Relaxed structures from a DFT study of interstitial Ga inside the layer in free-standing monolayer GaSe

They can include metastable forms and reference structures, such as a clean host or a free molecule. Learned potentials proposed many of the starting structures, and made any amorphous part.

A slab (Ga73Se72, net moment 1 μB), relaxed in HSE06:
145
Lattice="22.6561 0 0 -11.328 19.6207 0 0 0 21" pbc="T T F"
Se -1.922 5.611 8.033
Se -7.429 15.151 8.032
Se 3.739 2.159 8.136
Se 7.537 2.174 8.118
Se 11.314 2.18 8.12
Se 15.083 2.184 8.114
Se 18.849 2.219 8.122
Se -0.055 2.298 8.079
Se 5.651 5.441 8.118
Se 9.43 5.445 8.121
Se 1.887 5.469 8.125
Se 13.205 5.45 8.122
Se 16.979 5.475 8.118
Se 3.776 8.728 8.114
Se 7.544 8.708 8.12
Se 11.323 8.711 8.122
Se 15.103 8.72 8.121
Se -3.786 8.757 8.116
Se 0.011 8.756 8.119
Se -5.637 11.963 8.116
Se -1.873 11.999 8.12
Se 1.897 12.003 8.118
Se 5.661 11.982 8.119
Se 9.433 11.97 8.115
Se 13.231 11.967 8.118
Se 7.532 15.236 8.09
Se 11.346 15.215 8.122
Se -3.739 15.252 8.119
Se 0.015 15.262 8.118
Se 3.781 15.264 8.126
Se -9.366 18.424 8.081
Se -5.649 18.52 8.125
Se -1.882 18.527 8.114
Se 1.879 18.533 8.119
Se 5.632 18.527 8.09
Se 9.457 18.542 8.198
Ga -1.939 3.48 9.19
Ga -9.283 16.201 9.189
Ga 11.322 0.001 9.274
Ga 15.09 0.003 9.269
Ga 18.809 0.016 9.287
Ga 1.846 3.279 9.27
Ga 5.64 3.256 9.267
Ga 9.424 3.265 9.273
Ga 13.198 3.271 9.274
Ga 16.955 3.296 9.266
Ga 7.54 6.529 9.273
Ga 11.317 6.534 9.276
Ga 15.088 6.546 9.276
Ga -3.802 6.595 9.272
Ga -0.001 6.578 9.259
Ga 3.775 6.552 9.271
Ga -1.886 9.826 9.276
Ga 1.901 9.829 9.276
Ga 5.662 9.805 9.274
Ga 9.432 9.795 9.274
Ga 13.213 9.794 9.276
Ga 16.987 9.808 9.287
Ga -7.518 13.031 9.272
Ga 11.332 13.037 9.266
Ga -3.762 13.074 9.276
Ga 0.012 13.087 9.278
Ga 3.782 13.083 9.276
Ga 7.547 13.068 9.269
Ga -5.632 16.331 9.259
Ga 9.417 16.282 9.286
Ga -1.865 16.353 9.276
Ga 1.893 16.355 9.276
Ga 5.671 16.355 9.27
Ga -7.566 19.58 9.27
Ga -3.767 19.614 9.271
Ga 21.53 0.912 9.856
Ga 11.555 18.186 9.859
Ga 11.324 0.001 11.73
Ga 15.101 -0.001 11.728
Ga 18.864 0.017 11.741
Ga 1.89 3.283 11.727
Ga 5.661 3.268 11.723
Ga 9.431 3.267 11.73
Ga 13.206 3.27 11.73
Ga 16.968 3.287 11.719
Ga 20.753 3.291 11.677
Ga 7.545 6.534 11.73
Ga 11.321 6.536 11.732
Ga 15.095 6.544 11.732
Ga -3.777 6.554 11.73
Ga -0.015 6.55 11.719
Ga 3.779 6.552 11.725
Ga -1.888 9.818 11.732
Ga 1.895 9.819 11.732
Ga 5.663 9.807 11.73
Ga 9.435 9.801 11.73
Ga 13.215 9.8 11.732
Ga 16.989 9.808 11.741
Ga -7.54 13.073 11.73
Ga -3.769 13.077 11.732
Ga 0.008 13.085 11.734
Ga 3.781 13.081 11.732
Ga 7.549 13.078 11.728
Ga 11.331 13.051 11.719
Ga -5.663 16.332 11.719
Ga 9.447 16.328 11.741
Ga 13.227 16.326 11.677
Ga -1.877 16.352 11.732
Ga 1.891 16.354 11.732
Ga 5.675 16.357 11.733
Ga -7.539 19.616 11.727
Ga -3.765 19.617 11.725
Ga 11.299 19.604 12.009
Se 3.771 2.177 12.875
Se 7.544 2.176 12.881
Se 11.32 2.18 12.884
Se 15.096 2.182 12.88
Se 18.877 2.21 12.851
Se -0.008 2.269 12.945
Se 5.656 5.446 12.881
Se 9.432 5.446 12.884
Se 13.21 5.449 12.885
Se -1.895 5.474 12.885
Se 1.884 5.467 12.868
Se 16.988 5.461 12.878
Se -3.775 8.729 12.889
Se 0.003 8.728 12.875
Se 3.777 8.724 12.889
Se 7.548 8.713 12.884
Se 11.324 8.716 12.885
Se 15.1 8.718 12.893
Se -5.656 11.987 12.889
Se -1.881 11.995 12.887
Se 1.894 11.996 12.889
Se 5.666 11.985 12.882
Se 9.438 11.983 12.88
Se 13.224 11.981 12.878
Se -7.535 15.243 12.886
Se 7.539 15.241 12.899
Se 11.352 15.243 12.852
Se -3.768 15.26 12.875
Se 0.007 15.263 12.889
Se 3.782 15.264 12.876
Se -9.368 18.479 12.944
Se -5.651 18.518 12.868
Se -1.885 18.53 12.889
Se 1.884 18.535 12.882
Se 5.641 18.529 12.899
Se 9.356 18.482 12.968

A slab (Ga73Se72, net moment 1 μB), relaxed in HSE06:
145
Lattice="22.6561 0 0 -11.328 19.6207 0 0 0 21" pbc="T T F"
Se -0.006 2.27 8.027
Se -9.353 18.485 8.013
Se 3.793 2.169 8.131
Se 7.555 2.179 8.109
Se 11.319 2.183 8.103
Se 15.082 2.174 8.122
Se 18.84 2.167 8.149
Se -1.909 5.472 8.088
Se 1.888 5.471 8.098
Se 5.66 5.457 8.109
Se 9.434 5.457 8.108
Se 13.205 5.454 8.113
Se 16.976 5.455 8.119
Se -3.793 8.719 8.118
Se -0.011 8.715 8.117
Se 3.771 8.725 8.109
Se 7.546 8.728 8.111
Se 11.318 8.728 8.113
Se 15.089 8.726 8.115
Se -5.672 11.985 8.108
Se -1.898 11.982 8.108
Se 1.874 11.983 8.108
Se 5.65 11.989 8.109
Se 9.428 12 8.116
Se 13.204 11.997 8.114
Se -7.546 15.251 8.122
Se -3.781 15.251 8.115
Se -0.011 15.251 8.111
Se 3.759 15.253 8.126
Se 7.52 15.256 8.126
Se 11.317 15.263 8.116
Se -5.647 18.524 8.104
Se -1.89 18.524 8.102
Se 1.871 18.524 8.112
Se 5.628 18.52 8.11
Se 9.364 18.497 8.085
Ga 0.04 0.026 8.988
Ga 1.904 3.274 9.25
Ga 11.315 0.002 9.256
Ga 18.831 0.005 9.33
Ga 5.681 3.281 9.267
Ga 9.438 3.276 9.26
Ga 13.197 3.274 9.267
Ga 16.953 3.283 9.28
Ga 20.737 3.277 9.252
Ga -0.014 6.529 9.26
Ga 3.77 6.547 9.262
Ga 7.548 6.549 9.262
Ga 11.318 6.548 9.265
Ga 15.088 6.548 9.27
Ga 18.872 6.54 9.27
Ga -1.9 9.805 9.265
Ga 1.879 9.806 9.263
Ga 5.655 9.813 9.264
Ga 9.431 9.819 9.267
Ga 13.204 9.818 9.269
Ga 16.979 9.812 9.269
Ga -3.784 13.07 9.264
Ga -0.012 13.071 9.263
Ga 3.76 13.068 9.266
Ga 7.532 13.074 9.272
Ga 11.318 13.083 9.273
Ga 15.101 13.07 9.27
Ga -9.44 16.346 9.255
Ga -1.895 16.347 9.262
Ga 1.869 16.346 9.268
Ga 9.419 16.33 9.273
Ga -5.658 16.356 9.268
Ga 5.636 16.358 9.282
Ga -7.541 19.618 9.296
Ga -3.771 19.616 9.259
Ga 3.754 19.61 9.272
Ga 21.188 0.559 11.062
Ga 1.234 0.481 11.202
Ga 7.594 -0.002 11.716
Ga 11.307 0.004 11.71
Ga 1.934 3.323 11.703
Ga 5.694 3.289 11.721
Ga 9.441 3.28 11.716
Ga 13.192 3.278 11.722
Ga 16.943 3.287 11.733
Ga 20.719 3.325 11.706
Ga -0.012 6.532 11.723
Ga 18.866 6.544 11.73
Ga 3.778 6.554 11.72
Ga 7.551 6.554 11.718
Ga 11.318 6.552 11.721
Ga 15.085 6.553 11.726
Ga -1.901 9.803 11.72
Ga 1.878 9.802 11.718
Ga 5.657 9.814 11.72
Ga 9.433 9.826 11.723
Ga 13.201 9.826 11.725
Ga 16.977 9.813 11.724
Ga -3.782 13.063 11.72
Ga -0.014 13.066 11.72
Ga 3.752 13.056 11.721
Ga 7.529 13.077 11.727
Ga 11.316 13.108 11.729
Ga 15.101 13.074 11.723
Ga -5.648 16.337 11.727
Ga -1.893 16.342 11.719
Ga 1.859 16.339 11.723
Ga 5.615 16.327 11.744
Ga -9.429 16.38 11.715
Ga 9.394 16.377 11.727
Ga 3.698 19.611 11.731
Ga 7.3 19.543 11.823
Ga -7.389 19.58 11.778
Se 0.011 2.163 12.795
Se 3.816 2.191 12.869
Se 7.567 2.181 12.873
Se 11.314 2.181 12.874
Se 15.065 2.177 12.882
Se 18.825 2.184 12.872
Se -1.904 5.478 12.914
Se 1.894 5.481 12.893
Se 5.668 5.465 12.875
Se 9.434 5.458 12.873
Se 13.2 5.458 12.877
Se 16.969 5.465 12.884
Se -3.792 8.724 12.877
Se -0.011 8.712 12.869
Se 3.772 8.726 12.876
Se 7.547 8.731 12.874
Se 11.317 8.731 12.877
Se 15.086 8.732 12.879
Se -5.671 11.987 12.882
Se -1.897 11.977 12.877
Se 1.867 11.973 12.878
Se 5.646 11.984 12.882
Se 9.43 12.006 12.878
Se 13.202 12.006 12.879
Se -3.77 15.238 12.875
Se -0.018 15.243 12.876
Se 3.733 15.227 12.881
Se 7.52 15.249 12.879
Se -7.552 15.256 12.862
Se 11.317 15.303 12.858
Se -9.325 18.512 12.924
Se -5.544 18.492 12.935
Se -1.875 18.522 12.878
Se 1.829 18.52 12.882
Se 9.304 18.529 12.882
Se 5.474 18.465 12.987

A slab (Ga73Se72, charge -1), relaxed in HSE06:
145
Lattice="22.6561 0 0 -11.328 19.6207 0 0 0 21" pbc="T T F"
Se -1.923 5.635 8.009
Se -7.411 15.139 8.008
Se 7.527 2.17 8.14
Se 11.308 2.179 8.135
Se 15.078 2.182 8.132
Se 18.836 2.239 8.131
Se -0.067 2.272 8.146
Se 5.642 5.434 8.14
Se 9.424 5.441 8.138
Se 13.203 5.449 8.136
Se 1.879 5.464 8.15
Se 16.975 5.484 8.13
Se 3.776 8.727 8.13
Se 7.541 8.704 8.135
Se 11.32 8.709 8.136
Se 15.102 8.719 8.129
Se -3.786 8.762 8.125
Se 0.015 8.759 8.133
Se -5.633 11.961 8.125
Se -1.869 12.002 8.128
Se 1.901 12.006 8.13
Se 5.666 11.984 8.135
Se 9.429 11.967 8.131
Se 13.237 11.959 8.13
Se 7.537 15.242 8.086
Se 11.356 15.193 8.13
Se -3.735 15.254 8.133
Se 0.02 15.265 8.13
Se 3.79 15.269 8.146
Se -9.391 18.427 8.144
Se -5.655 18.517 8.15
Se -1.882 18.528 8.129
Se 1.883 18.536 8.136
Se 5.639 18.527 8.085
Se 3.724 2.151 8.172
Se 9.469 18.548 8.241
Ga -1.936 3.491 9.2
Ga -9.275 16.2 9.2
Ga 11.325 -0.002 9.287
Ga 18.827 0.036 9.307
Ga 5.621 3.246 9.29
Ga 1.82 3.267 9.304
Ga 9.415 3.26 9.288
Ga 13.198 3.267 9.286
Ga 16.958 3.3 9.276
Ga 3.762 6.549 9.288
Ga 7.53 6.525 9.288
Ga 11.314 6.532 9.288
Ga 15.091 6.55 9.287
Ga -3.788 6.593 9.275
Ga -0.019 6.571 9.269
Ga -1.885 9.827 9.283
Ga 1.901 9.832 9.288
Ga 5.661 9.809 9.287
Ga 9.428 9.797 9.286
Ga 13.217 9.794 9.287
Ga 16.989 9.809 9.294
Ga -7.513 13.045 9.275
Ga 11.337 13.036 9.275
Ga -3.761 13.075 9.283
Ga 0.016 13.09 9.286
Ga 3.787 13.089 9.288
Ga 7.551 13.094 9.28
Ga -5.648 16.319 9.268
Ga 9.446 16.29 9.307
Ga -1.863 16.352 9.287
Ga 1.901 16.356 9.288
Ga 5.695 16.369 9.28
Ga -7.588 19.565 9.303
Ga -3.775 19.605 9.288
Ga 3.787 19.613 9.28
Ga 21.441 0.911 9.97
Ga 11.51 18.118 9.967
Ga 18.893 0.03 11.748
Ga 5.645 3.259 11.746
Ga 9.424 3.262 11.744
Ga 13.206 3.267 11.741
Ga 16.97 3.288 11.729
Ga 20.743 3.271 11.669
Ga -0.037 6.542 11.733
Ga 7.537 6.531 11.744
Ga 11.318 6.535 11.744
Ga 15.097 6.546 11.741
Ga -3.763 6.552 11.737
Ga 3.769 6.555 11.741
Ga -1.888 9.819 11.739
Ga 1.894 9.823 11.742
Ga 5.662 9.814 11.742
Ga 9.432 9.804 11.741
Ga 13.218 9.801 11.741
Ga 16.99 9.81 11.746
Ga -7.536 13.087 11.736
Ga -3.769 13.076 11.739
Ga 0.011 13.087 11.743
Ga 3.785 13.087 11.742
Ga 7.553 13.105 11.741
Ga 11.332 13.052 11.728
Ga -5.681 16.318 11.732
Ga -1.875 16.35 11.742
Ga 9.473 16.349 11.749
Ga 13.204 16.329 11.668
Ga 1.898 16.355 11.742
Ga 5.698 16.37 11.749
Ga -3.766 19.608 11.741
Ga 0.001 19.618 11.742
Ga 3.798 19.61 11.742
Ga 1.872 3.287 11.761
Ga -7.544 19.599 11.76
Ga 0.047 0.026 12.003
Se 3.764 2.173 12.903
Se 7.54 2.171 12.897
Se 11.317 2.179 12.895
Se 15.093 2.181 12.887
Se 18.862 2.222 12.874
Se 5.65 5.445 12.897
Se 9.429 5.444 12.895
Se 13.208 5.449 12.894
Se -1.905 5.484 12.914
Se 1.878 5.485 12.887
Se 16.987 5.469 12.883
Se -3.776 8.733 12.892
Se 0.002 8.732 12.88
Se 3.777 8.731 12.901
Se 7.545 8.712 12.895
Se 11.323 8.715 12.894
Se 15.101 8.719 12.902
Se -5.654 11.985 12.892
Se -1.878 11.997 12.893
Se 1.895 11.999 12.898
Se 5.67 11.99 12.89
Se 9.435 11.98 12.887
Se 13.23 11.977 12.882
Se -7.531 15.23 12.913
Se 7.542 15.248 12.93
Se 11.356 15.225 12.873
Se -3.765 15.257 12.88
Se 0.011 15.263 12.898
Se 3.788 15.267 12.881
Se -5.638 18.504 12.886
Se -1.878 18.526 12.901
Se 1.89 18.536 12.889
Se 5.647 18.528 12.931
Se -0.022 2.31 12.992
Se -9.337 18.446 12.99
Se 9.387 18.5 12.97

A slab (Ga73Se72, charge +2, net moment 1 μB), relaxed in rev-vdW-DF2:
145
Lattice="22.7553 0 0 -11.3777 19.7067 0 0 0 21" pbc="T T F"
Se -1.896 5.586 8.01
Se -9.383 18.554 8.009
Se 5.588 18.554 8.005
Se 0.013 2.197 8.148
Se 3.803 2.183 8.082
Se 7.587 2.187 8.079
Se 11.375 2.187 8.077
Se 15.16 2.182 8.082
Se 1.896 5.486 8.082
Se 5.681 5.469 8.1
Se 9.48 5.466 8.121
Se 13.281 5.469 8.102
Se 17.066 5.484 8.082
Se -3.803 8.775 8.09
Se 0.009 8.775 8.089
Se 3.792 8.761 8.079
Se 7.578 8.761 8.121
Se 11.383 8.761 8.121
Se 15.17 8.76 8.079
Se -5.694 12.039 8.085
Se -1.898 12.041 8.114
Se 1.9 12.04 8.086
Se 5.686 12.042 8.078
Se 13.276 12.042 8.079
Se 9.48 12.052 8.102
Se -7.576 15.309 8.09
Se -3.795 15.327 8.115
Se 0 15.327 8.115
Se 3.782 15.309 8.09
Se 7.575 15.322 8.081
Se 11.387 15.321 8.081
Se -5.669 18.611 8.088
Se -1.897 18.616 8.087
Se 1.875 18.611 8.09
Se 18.951 2.195 8.155
Se 9.482 18.599 8.156
Ga -1.893 3.477 9.221
Ga -11.205 19.614 9.221
Ga 7.411 19.605 9.221
Ga 3.827 -0.002 9.267
Ga 7.595 0.007 9.272
Ga 11.365 0.008 9.272
Ga 1.943 3.31 9.276
Ga 5.698 3.275 9.27
Ga 9.481 3.261 9.271
Ga 13.263 3.273 9.269
Ga 17.02 3.31 9.278
Ga -3.809 6.597 9.266
Ga 0.016 6.599 9.268
Ga 3.789 6.582 9.27
Ga 7.573 6.562 9.268
Ga 11.387 6.562 9.267
Ga 15.173 6.581 9.271
Ga -1.897 9.845 9.272
Ga 1.908 9.858 9.271
Ga 5.669 9.865 9.271
Ga 9.48 9.864 9.267
Ga 13.292 9.864 9.271
Ga 17.054 9.859 9.271
Ga -3.806 13.129 9.269
Ga 0.011 13.13 9.267
Ga 3.793 13.123 9.272
Ga 7.57 13.135 9.271
Ga 11.39 13.134 9.27
Ga 15.17 13.123 9.272
Ga -9.465 16.393 9.268
Ga -5.696 16.426 9.272
Ga -1.897 16.435 9.267
Ga 1.902 16.425 9.272
Ga 5.671 16.394 9.266
Ga 9.482 16.369 9.276
Ga 3.758 19.705 9.268
Ga 20.852 1.088 10.495
Ga 3.826 -0.001 11.733
Ga 7.595 0.008 11.73
Ga 11.365 0.008 11.729
Ga 1.942 3.311 11.727
Ga 5.698 3.275 11.731
Ga 9.481 3.261 11.731
Ga 13.263 3.273 11.73
Ga 17.02 3.311 11.729
Ga -3.809 6.597 11.732
Ga 0.015 6.598 11.735
Ga 3.789 6.582 11.73
Ga 7.573 6.562 11.734
Ga 11.386 6.563 11.733
Ga 15.173 6.582 11.732
Ga -1.897 9.845 11.731
Ga 1.908 9.858 11.729
Ga 5.669 9.865 11.731
Ga 9.48 9.865 11.733
Ga 13.292 9.864 11.731
Ga 17.053 9.86 11.729
Ga -3.807 13.13 11.733
Ga 0.011 13.13 11.732
Ga 3.793 13.123 11.73
Ga 7.57 13.135 11.731
Ga 11.39 13.135 11.731
Ga 15.169 13.124 11.729
Ga -9.465 16.394 11.734
Ga -5.697 16.426 11.731
Ga -1.898 16.435 11.732
Ga 1.902 16.426 11.731
Ga 5.67 16.394 11.733
Ga 9.48 16.37 11.726
Ga 3.759 19.705 11.734
Ga -1.891 3.476 11.777
Ga -11.208 19.614 11.777
Ga 7.411 19.61 11.78
Se 18.952 2.197 12.847
Se 9.481 18.601 12.845
Se 0.013 2.197 12.852
Se 3.803 2.183 12.919
Se 7.586 2.188 12.922
Se 11.375 2.187 12.923
Se 15.159 2.183 12.92
Se 1.896 5.487 12.919
Se 5.68 5.469 12.901
Se 9.48 5.467 12.88
Se 13.28 5.468 12.899
Se 17.066 5.486 12.92
Se -3.804 8.774 12.911
Se 0.009 8.775 12.912
Se 3.791 8.761 12.922
Se 7.578 8.762 12.88
Se 11.382 8.762 12.88
Se 15.17 8.761 12.922
Se -5.695 12.04 12.916
Se -1.898 12.042 12.887
Se 1.899 12.04 12.914
Se 5.685 12.043 12.924
Se 13.275 12.043 12.922
Se 9.48 12.052 12.899
Se -7.577 15.31 12.912
Se -3.795 15.327 12.886
Se -0.001 15.327 12.886
Se 3.782 15.31 12.911
Se 7.573 15.322 12.92
Se 11.387 15.322 12.92
Se -5.67 18.612 12.913
Se -1.897 18.616 12.914
Se 1.875 18.612 12.912
Se -1.898 5.585 12.99
Se -9.385 18.556 12.991
Se 5.589 18.554 12.995

A slab (Ga73Se72, charge +1), relaxed in rev-vdW-DF2:
145
Lattice="22.7553 0 0 -11.3777 19.7067 0 0 0 21" pbc="T T F"
Se -1.896 5.587 8.012
Se -9.383 18.555 8.011
Se 5.588 18.554 8.011
Se 3.807 2.185 8.085
Se 7.591 2.192 8.085
Se 11.372 2.192 8.085
Se 15.156 2.185 8.086
Se 1.9 5.489 8.086
Se 5.691 5.475 8.088
Se 9.481 5.476 8.086
Se 13.272 5.475 8.088
Se 17.064 5.488 8.087
Se -3.801 8.781 8.091
Se 0.009 8.781 8.091
Se 3.797 8.762 8.085
Se 7.587 8.758 8.086
Se 11.376 8.758 8.086
Se 15.166 8.762 8.085
Se -5.687 12.044 8.08
Se -1.896 12.048 8.086
Se 1.894 12.044 8.08
Se 5.688 12.037 8.085
Se 9.481 12.041 8.088
Se 13.275 12.037 8.085
Se -7.57 15.308 8.09
Se -3.788 15.324 8.085
Se -0.005 15.324 8.086
Se 3.777 15.308 8.091
Se 7.574 15.317 8.086
Se 11.389 15.318 8.085
Se -5.665 18.608 8.09
Se -1.897 18.609 8.08
Se 1.871 18.608 8.091
Se 0.013 2.197 8.151
Se 18.951 2.196 8.156
Se 9.48 18.599 8.155
Ga -1.894 3.478 9.223
Ga -11.209 19.612 9.222
Ga 7.413 19.608 9.221
Ga 7.604 0.006 9.269
Ga 11.358 0.007 9.27
Ga 1.945 3.312 9.273
Ga 5.706 3.29 9.269
Ga 9.481 3.292 9.269
Ga 13.257 3.29 9.27
Ga 17.018 3.312 9.275
Ga -3.81 6.605 9.266
Ga 0.018 6.605 9.266
Ga 3.806 6.58 9.269
Ga 7.59 6.571 9.269
Ga 11.373 6.571 9.269
Ga 15.157 6.58 9.27
Ga 5.695 9.85 9.269
Ga 9.482 9.848 9.269
Ga 13.268 9.85 9.269
Ga -1.896 9.868 9.27
Ga 1.911 9.866 9.27
Ga 17.051 9.867 9.27
Ga -3.794 13.137 9.269
Ga 0.001 13.137 9.269
Ga 3.788 13.117 9.27
Ga 7.582 13.121 9.269
Ga 11.381 13.121 9.269
Ga 15.174 13.118 9.27
Ga -9.459 16.389 9.265
Ga -5.676 16.415 9.27
Ga -1.897 16.423 9.269
Ga 1.883 16.414 9.27
Ga 5.666 16.388 9.266
Ga 9.481 16.367 9.274
Ga -7.545 19.704 9.265
Ga 3.751 19.704 9.266
Ga 20.853 1.091 10.511
Ga 7.605 0.006 11.726
Ga 11.357 0.006 11.727
Ga 1.945 3.313 11.723
Ga 5.706 3.29 11.728
Ga 9.481 3.292 11.728
Ga 13.257 3.29 11.729
Ga 17.017 3.313 11.724
Ga -3.811 6.606 11.732
Ga 0.019 6.606 11.732
Ga 3.806 6.58 11.729
Ga 7.59 6.571 11.728
Ga 11.373 6.572 11.728
Ga 15.157 6.58 11.729
Ga 5.695 9.85 11.728
Ga 9.481 9.848 11.728
Ga 13.268 9.85 11.728
Ga -1.896 9.869 11.727
Ga 1.912 9.867 11.727
Ga 17.051 9.867 11.727
Ga -3.794 13.137 11.727
Ga 0.001 13.137 11.728
Ga 3.788 13.117 11.727
Ga 7.582 13.12 11.729
Ga 11.381 13.121 11.728
Ga 15.174 13.117 11.727
Ga -9.458 16.387 11.731
Ga -5.676 16.414 11.726
Ga -1.897 16.423 11.727
Ga 1.882 16.414 11.727
Ga 5.665 16.386 11.732
Ga 9.481 16.366 11.723
Ga -7.543 19.704 11.731
Ga 3.749 19.704 11.732
Ga -1.895 3.487 11.774
Ga -11.2 19.607 11.773
Ga 7.407 19.604 11.775
Se 0.012 2.196 12.842
Se 18.952 2.195 12.842
Se 9.481 18.6 12.84
Se 3.807 2.185 12.911
Se 7.591 2.191 12.912
Se 11.372 2.191 12.912
Se 15.156 2.185 12.913
Se 1.9 5.489 12.912
Se 5.691 5.475 12.91
Se 9.481 5.476 12.912
Se 13.272 5.475 12.91
Se 17.063 5.489 12.913
Se -3.802 8.782 12.907
Se 0.009 8.782 12.907
Se 3.797 8.763 12.912
Se 7.587 8.757 12.912
Se 11.376 8.758 12.912
Se 15.166 8.763 12.912
Se -5.687 12.044 12.916
Se -1.896 12.049 12.911
Se 1.894 12.044 12.917
Se 5.688 12.037 12.912
Se 9.481 12.04 12.91
Se 13.275 12.037 12.912
Se -7.569 15.308 12.906
Se -3.788 15.324 12.911
Se -0.005 15.324 12.911
Se 3.776 15.307 12.906
Se 7.574 15.317 12.912
Se 11.389 15.318 12.912
Se -5.663 18.608 12.906
Se -1.897 18.609 12.916
Se 1.87 18.608 12.906
Se -1.896 5.592 12.989
Se -9.378 18.552 12.988
Se 5.584 18.551 12.989

A slab (Ga73Se72, net moment 1 μB), relaxed in rev-vdW-DF2:
145
Lattice="22.7553 0 0 -11.3777 19.7067 0 0 0 21" pbc="T T F"
Se -1.926 5.639 7.999
Se -7.46 15.22 8.002
Se 3.755 2.168 8.11
Se 7.569 2.184 8.088
Se 11.364 2.19 8.088
Se 15.151 2.193 8.084
Se 18.937 2.223 8.095
Se -0.048 2.284 8.064
Se 1.896 5.487 8.096
Se 5.676 5.463 8.089
Se 9.471 5.468 8.089
Se 13.264 5.474 8.088
Se 17.055 5.495 8.084
Se 7.578 8.746 8.088
Se 11.372 8.749 8.088
Se -3.802 8.795 8.08
Se 0.013 8.794 8.084
Se 3.793 8.763 8.082
Se 15.169 8.758 8.086
Se -5.663 12.017 8.08
Se 5.685 12.032 8.086
Se 9.475 12.024 8.084
Se 13.287 12.022 8.084
Se -1.882 12.052 8.085
Se 1.906 12.055 8.085
Se -3.756 15.321 8.084
Se 0.015 15.33 8.085
Se 3.796 15.329 8.093
Se 7.56 15.297 8.061
Se 11.393 15.287 8.094
Se -9.423 18.523 8.06
Se -5.678 18.606 8.097
Se -1.892 18.61 8.082
Se 1.886 18.614 8.087
Se 5.651 18.604 8.06
Se 9.494 18.616 8.163
Ga -1.937 3.496 9.177
Ga -9.322 16.283 9.178
Ga 11.37 0.002 9.268
Ga 15.154 0.002 9.264
Ga 18.892 0.002 9.281
Ga 1.85 3.286 9.27
Ga 5.664 3.27 9.266
Ga 9.465 3.28 9.268
Ga 13.258 3.285 9.267
Ga 17.035 3.306 9.261
Ga -3.819 6.624 9.263
Ga 0.004 6.608 9.253
Ga 3.791 6.578 9.267
Ga 7.573 6.556 9.268
Ga 11.367 6.562 9.269
Ga 15.157 6.574 9.267
Ga 5.687 9.846 9.268
Ga 9.474 9.838 9.267
Ga 13.271 9.838 9.268
Ga -1.894 9.868 9.266
Ga 1.911 9.872 9.269
Ga 17.063 9.852 9.276
Ga -7.551 13.088 9.264
Ga -3.779 13.133 9.266
Ga 0.012 13.145 9.269
Ga 3.799 13.139 9.27
Ga 7.578 13.121 9.265
Ga 11.381 13.098 9.261
Ga -5.654 16.407 9.254
Ga -1.874 16.426 9.269
Ga 1.901 16.427 9.27
Ga 5.691 16.423 9.266
Ga 9.448 16.357 9.281
Ga -7.607 19.667 9.27
Ga -3.785 19.702 9.267
Ga 21.59 0.919 9.888
Ga 11.59 18.251 9.878
Ga 11.374 0.001 11.725
Ga 15.165 0 11.724
Ga 18.948 0.014 11.743
Ga -1.911 3.313 11.674
Ga 1.899 3.301 11.73
Ga 5.686 3.283 11.724
Ga 9.473 3.282 11.726
Ga 13.264 3.285 11.725
Ga 17.044 3.301 11.716
Ga -3.794 6.585 11.722
Ga -0.013 6.581 11.715
Ga 3.796 6.581 11.722
Ga 7.578 6.563 11.726
Ga 11.371 6.565 11.727
Ga 15.162 6.573 11.725
Ga 9.477 9.845 11.725
Ga 13.273 9.844 11.725
Ga -1.896 9.861 11.724
Ga 1.904 9.862 11.726
Ga 5.688 9.85 11.725
Ga 17.064 9.852 11.731
Ga -7.572 13.128 11.722
Ga -3.787 13.135 11.724
Ga 0.007 13.142 11.727
Ga 3.797 13.138 11.727
Ga 7.581 13.133 11.725
Ga 11.38 13.11 11.716
Ga -9.465 16.396 11.675
Ga -5.685 16.405 11.715
Ga -1.885 16.425 11.726
Ga 1.899 16.426 11.727
Ga 5.696 16.427 11.731
Ga 9.485 16.403 11.743
Ga -7.571 19.701 11.729
Ga -3.78 19.704 11.722
Ga 11.37 19.702 12.029
Se 3.788 2.187 12.905
Se 7.579 2.186 12.906
Se 11.371 2.19 12.905
Se 15.163 2.192 12.902
Se 18.96 2.221 12.876
Se -1.904 5.504 12.906
Se 1.893 5.497 12.895
Se 5.682 5.471 12.906
Se 9.475 5.471 12.906
Se 13.269 5.474 12.906
Se 17.064 5.486 12.899
Se -3.792 8.768 12.907
Se 0.003 8.768 12.896
Se 3.793 8.764 12.91
Se 7.581 8.753 12.905
Se 11.375 8.754 12.906
Se 15.168 8.757 12.91
Se -5.68 12.039 12.907
Se -1.89 12.047 12.905
Se 1.901 12.048 12.909
Se 5.689 12.037 12.905
Se 9.48 12.035 12.902
Se 13.282 12.035 12.899
Se -7.564 15.307 12.905
Se -3.783 15.325 12.897
Se 0.007 15.329 12.909
Se 3.796 15.329 12.9
Se 7.569 15.307 12.922
Se 11.403 15.31 12.876
Se -5.671 18.598 12.894
Se -1.891 18.61 12.91
Se 1.891 18.616 12.904
Se 5.662 18.609 12.923
Se -0.01 2.297 12.985
Se -9.393 18.549 12.986
Se 9.4 18.566 13.001
